Relaxed crystal structures

LiO3 (P42/ncm), relaxed in r2SCAN:
{"group": "P4_2/ncm", "origin": 2, "cell": {"a": 4.638, "c": 10.007}, "sites": [["Li", "4b", 0.75, 0.25, 0.75], ["O", "4e", 0.25, 0.25, 0.4152], ["O", "8i", 0.421, 0.421, 0.3419]]}

LiO3 (I41md), relaxed in r2SCAN:
{"group": "I4_1md", "cell": {"a": 5.328, "c": 11.228}, "sites": [["Li", "4a", 0, 0, 0], ["O", "4a", 0, 0, 0.2177], ["O", "8b", 0, 0.2074, 0.1496]]}

Li5O3(O2)4 (Imm2), relaxed in r2SCAN:
{"group": "Imm2", "cell": {"a": 2.971, "b": 21.264, "c": 4.813}, "sites": [["Li", "2a", 0, 0, 0], ["Li", "4d", 0.5, 0.1117, 0.445], ["Li", "4d", 0, 0.2056, -0.0705], ["O", "2a", 0, 0, 0.5273], ["O", "4d", 0, 0.0518, 0.3606], ["O", "4d", 0.5, 0.0854, 0.8582], ["O", "4d", 0.5, 0.1334, 0.0266], ["O", "4d", 0, 0.2283, 0.3393], ["O", "4d", 0, 0.1815, 0.5228]]}

NaO3 (Imm2), relaxed in PBEsol:
{"group": "Imm2", "cell": {"a": 3.55, "b": 5.277, "c": 5.753}, "sites": [["Na", "2a", 0, 0, 0], ["O", "2a", 0, 0, 0.5107], ["O", "4d", 0, 0.2119, 0.3811]]}

LiO3 (P42nm), relaxed in r2SCAN:
{"group": "P4_2nm", "cell": {"a": 4.015, "c": 5.585}, "sites": [["Li", "2a", 0, 0, 0], ["O", "2a", 0, 0, 0.45], ["O", "4c", 0.195, 0.195, 0.3129]]}
